Relaxed crystal structures

Cu2GaTe3 (Cc), relaxed in r2SCAN+rVV10:
{"group": "Cc", "cell": {"a": 7.288, "b": 12.584, "c": 7.222, "beta": 109.46}, "sites": [["Cu", "4a", 0, 0.0826, 0], ["Cu", "4a", 0.0073, 0.25, 0.5014], ["Ga", "4a", 0.0123, 0.4131, 0.0113], ["Te", "4a", 0.372, 0.0873, 0.1216], ["Te", "4a", 0.3756, 0.2563, 0.6301], ["Te", "4a", 0.3919, 0.4158, 0.1293]]}

TlHo3Te2 (Immm), relaxed in r2SCAN+rVV10:
{"group": "Immm", "cell": {"a": 4.226, "b": 6.108, "c": 13.241}, "sites": [["Tl", "2a", 0, 0, 0], ["Ho", "2d", 0.5, 0, 0.5], ["Ho", "4j", 0.5, 0, 0.1607], ["Te", "4i", 0, 0, 0.3301]]}

SnTe5 (P2/m), relaxed in r2SCAN+rVV10:
{"group": "P2/m", "cell": {"a": 5.629, "b": 4.244, "c": 8.106, "beta": 94.69}, "sites": [["Sn", "1a", 0, 0, 0], ["Te", "1f", 0, 0.5, 0.5], ["Te", "2m", 0.2882, 0, 0.3359], ["Te", "2n", 0.3327, 0.5, 0.8623]]}

SnTe5 (P-3m1), relaxed in r2SCAN+rVV10:
{"group": "P-3m1", "cell": {"a": 4.331, "c": 11.582}, "sites": [["Sn", "1a", 0, 0, 0], ["Te", "2d", "1/3", "2/3", 0.1497], ["Te", "2d", "1/3", "2/3", 0.6599], ["Te", "1b", 0, 0, 0.5]]}
